Relaxed structures: Fm-3m CaTe(100) on Pm-3m BaSnO3(100)

4 cells of CaTe(100) on 5 of BaSnO3(100), with [01-1] along [012]; the film is strained by +2.5% and +2.5% in the plane and −0.7% along its normal. The learned potential PET-MAD placed the film on the substrate, for up to three pairs of terminations. DFT then relaxed up to 6 Å on each side of the interface, with the rest of the substrate held and the rest of the film rigid, and the same atoms of each slab alone.

The strained slab of Fm-3m CaTe(100) alone (24 Ca and 24 Te atoms), relaxed in r2SCAN+rVV10:
48
Lattice="4.1233 8.2465 0 -8.2465 4.1233 0 0 0 30.24" pbc="T T F"
Te 1.041 3.083 7.187
Te -3.085 5.146 7.187
Te 3.1 7.207 7.187
Te -1.021 9.268 7.187
Ca -2.05 2.051 7.344
Ca -6.174 4.111 7.345
Ca 0.011 6.172 7.344
Ca -4.111 8.236 7.343
Te -2.052 2.054 10.41
Ca 1.043 3.082 10.358
Te -6.176 4.116 10.41
Ca -3.08 5.145 10.358
Te 0.009 6.178 10.409
Ca 3.104 7.206 10.358
Te -4.114 8.239 10.41
Ca -1.019 9.268 10.358
Ca -2.05 2.052 13.54
Te 1.042 3.083 13.54
Ca -6.174 4.114 13.54
Te -3.081 5.145 13.54
Ca 0.011 6.176 13.54
Te 3.104 7.206 13.54
Ca -4.112 8.237 13.54
Te -1.02 9.268 13.54
Te -2.05 2.052 16.698
Ca 1.042 3.083 16.698
Te -6.174 4.114 16.698
Ca -3.081 5.145 16.698
Te 0.011 6.176 16.698
Ca 3.104 7.206 16.698
Te -4.112 8.237 16.698
Ca -1.02 9.268 16.698
Te 1.044 3.087 19.831
Te -3.079 5.148 19.831
Te 3.106 7.21 19.831
Te -1.018 9.272 19.831
Ca -2.042 2.057 19.878
Ca -6.165 4.119 19.878
Ca 0.019 6.18 19.878
Ca -4.104 8.242 19.878
Ca 1.037 3.081 22.899
Ca -3.086 5.142 22.899
Ca 3.099 7.204 22.899
Ca -1.025 9.266 22.899
Te -2.06 2.05 23.054
Te -6.183 4.112 23.054
Te 0.002 6.173 23.054
Te -4.121 8.235 23.054

The interface (25 Ba, 24 Ca, 75 O, 25 Sn and 24 Te atoms), relaxed in r2SCAN+rVV10:
173
Lattice="4.1233 8.2465 0 -8.2465 4.1233 0 0 0 51.2" pbc="T T F"
Sn -2.063 2.06 6.885
O -0.001 2.059 6.867
O -6.182 4.122 6.867
O -2.059 4.122 6.867
Sn -6.187 6.184 6.885
O -4.124 6.182 6.867
Sn -2.063 6.184 6.885
O -0.001 6.182 6.867
Sn 2.06 6.184 6.885
O -6.182 8.245 6.867
O -2.059 8.245 6.867
O 2.064 8.245 6.867
O -4.124 10.306 6.867
Sn -2.063 10.307 6.885
O -0.001 10.306 6.867
O -2.062 2.061 8.911
Ba -4.125 4.12 8.858
Ba -0.002 4.12 8.858
O -6.185 6.184 8.911
O -2.062 6.184 8.911
O 2.062 6.184 8.911
Ba -4.125 8.243 8.858
Ba -0.002 8.243 8.858
Ba 4.122 8.243 8.858
O -2.062 10.307 8.911
O -4.123 2.061 10.967
Sn -2.061 2.06 10.973
O 0.001 2.061 10.967
O -6.183 4.122 10.968
O -2.059 4.122 10.968
Sn -6.184 6.183 10.973
O -4.123 6.184 10.967
Sn -2.061 6.183 10.973
O 0.001 6.184 10.967
Sn 2.062 6.183 10.973
O -6.183 8.245 10.968
O -2.059 8.245 10.968
O 2.064 8.245 10.968
O -4.122 10.308 10.967
Sn -2.061 10.306 10.973
Ba 0 0 13.028
O -2.062 2.062 13.028
Ba -4.123 4.123 13.028
Ba 0 4.123 13.028
O -6.185 6.185 13.028
O -2.062 6.185 13.028
O 2.062 6.185 13.028
Ba -4.123 8.246 13.028
Ba 0 8.246 13.028
O -2.062 10.308 13.028
O -4.123 2.062 15.089
Sn -2.062 2.062 15.089
O 0 2.062 15.089
O -6.185 4.123 15.089
O -2.062 4.123 15.089
O 2.062 4.123 15.089
Sn -6.185 6.185 15.089
O -4.123 6.185 15.089
Sn -2.062 6.185 15.089
O 0 6.185 15.089
Sn 2.062 6.185 15.089
O -2.062 8.247 15.089
O 2.062 8.246 15.089
O -4.123 10.308 15.089
Sn -2.062 10.308 15.089
Ba 0 0 17.151
O -2.062 2.062 17.151
Ba -4.123 4.123 17.151
Ba 0 4.123 17.151
O -6.185 6.185 17.151
O -2.062 6.185 17.151
O 2.062 6.185 17.151
Ba -4.123 8.246 17.151
Ba 0 8.246 17.151
O -2.062 10.308 17.151
O -4.123 2.062 19.213
Sn -2.062 2.062 19.213
O 0 2.062 19.213
O -6.185 4.123 19.213
O -2.062 4.123 19.213
O 2.062 4.123 19.213
Sn -6.185 6.185 19.213
O -4.123 6.185 19.213
Sn -2.062 6.185 19.213
O 0 6.185 19.213
Sn 2.062 6.185 19.213
O -2.062 8.247 19.213
O 2.062 8.246 19.213
O -4.123 10.308 19.213
Sn -2.062 10.308 19.213
Ba -0.003 0.021 21.251
O -2.04 2.054 21.294
Ba -4.123 4.124 21.252
Ba 0.002 4.102 21.251
O -6.206 6.194 21.294
O -2.111 6.159 21.256
O 2.061 6.185 21.262
Ba -4.143 8.231 21.251
Ba 0.019 8.261 21.251
O -2.014 10.333 21.255
O 0.021 6.186 23.198
O -2.063 8.246 23.221
O -4.144 10.307 23.197
O -6.176 4.128 23.297
O -2.072 4.12 23.3
Sn -2.046 6.189 23.298
Sn 2.061 6.184 23.316
Sn -2.077 10.304 23.294
O -4.107 2.062 23.385
Sn -2.052 2.092 23.419
O -0.002 2.062 23.441
Sn -6.199 6.155 23.419
O -4.141 6.184 23.392
O -6.174 8.194 23.392
O 2.05 8.298 23.394
Ba -4.129 4.123 25.254
Ba 0.044 4.272 25.253
O -1.929 6.245 25.288
O 2.064 6.181 25.316
Ba -4.048 8.215 25.261
Ba -0.068 8.28 25.262
O -2.19 10.254 25.282
Ba -4.172 12.217 25.253
O -2.082 2.274 25.604
O -6.183 5.97 25.604
Ca -2.092 2.64 27.931
Ca -6.202 5.6 27.927
Te -3.168 6.253 28.433
Te -1.026 10.234 28.429
Te 0.954 4.252 28.578
Te 3.088 8.101 28.57
Ca -0.121 7.178 28.866
Ca -4.087 9.307 28.869
Te -2.095 3.079 31.604
Te -6.231 5.154 31.604
Ca 0.951 4.052 31.732
Ca -3.19 6.102 31.67
Ca 3.091 8.304 31.727
Ca -1.013 10.378 31.668
Te -0.053 7.21 31.808
Te -4.151 9.27 31.809
Ca -2.103 3.085 34.862
Te 0.989 4.116 34.862
Ca -6.227 5.147 34.862
Te -3.134 6.178 34.862
Ca -0.042 7.209 34.862
Te 3.051 8.239 34.862
Ca -4.165 9.27 34.862
Te -1.073 10.301 34.862
Te -2.103 3.085 38.02
Ca 0.989 4.116 38.02
Te -6.227 5.147 38.02
Ca -3.134 6.178 38.02
Te -0.042 7.209 38.02
Ca 3.051 8.239 38.02
Te -4.165 9.27 38.02
Ca -1.073 10.301 38.02
Ca -2.095 3.09 41.2
Te 0.991 4.12 41.153
Ca -6.218 5.152 41.2
Te -3.132 6.182 41.153
Ca -0.033 7.213 41.2
Te 3.053 8.243 41.153
Ca -4.157 9.275 41.2
Te -1.07 10.305 41.153
Ca 0.984 4.114 44.221
Ca -3.139 6.176 44.221
Ca 3.046 8.237 44.221
Ca -1.077 10.299 44.221
Te -2.112 3.083 44.376
Te -6.236 5.145 44.376
Te -0.051 7.206 44.376
Te -4.174 9.268 44.376
